MgZr2P3Cl (P4/mmm)

This crystal was derived from MgZr2N3I (P4/mmm; itself a randomly generated crystal) by replacing I by Cl, then replacing N by P.

We optimised the atoms and lattice with plane-wave PBEsol, keeping the symmetry. For comparison we relaxed it with the machine-learned potential MACE-MPA-0.

Computing times, on virtual CPUs of a shared Intel Xeon (Granite Rapids) server
Method | k-points | One run
PBEsol | 11×11×4 | 50 s on 1 CPU
MACE-MPA-0 | n/a | under 1 s on 1 CPU
One run is the wall time to compute the 7-atom cell from scratch, at fixed geometry with those k-points, plus any analysis of its bands, orbitals and charges, which differs between methods.

The density of states is a broadened average over interpolated bands, and can be 20% or more from the value at the Fermi level itself. The formation energy's elemental references include orthorhombic P.

The crystal is tetragonal (P4/mmm). Its primitive cell in JSON:
{"lattice_angstrom": [[3.6838, 0.0, 0.0], [0.0, 3.6838, 0.0], [0.0, 0.0, 10.3196]], "species": ["P", "P", "P", "Mg", "Zr", "Zr", "Cl"], "fractional": [[0.5, 0.5, 0.2371], [0.0, 0.0, 0.5], [0.5, 0.5, 0.7629], [0.5, 0.5, 0.5], [0.0, 0.0, 0.2485], [0.0, 0.0, 0.7515], [0.0, 0.0, 0.0]]}

Property | PBEsol | MACE-MPA-0
Formation energy (eV/atom) | −1.074 | −1.033
Volume per atom (Å³) | 20.01 | 20.36
Bulk modulus (GPa) | 95 | 92
Density of states at E_F (states/eV per atom) | 0.32 | n/a
Shear modulus (GPa) | 51 | 56
Debye temperature from elasticity (K) | 436 | 459
Highest phonon at Γ (cm⁻¹) | 352 | 273

It has no band gap in PBEsol, and the states at the Fermi level are mainly P p and Zr d.

At 0 K, PBEsol finds no imaginary vibration at the zone centre.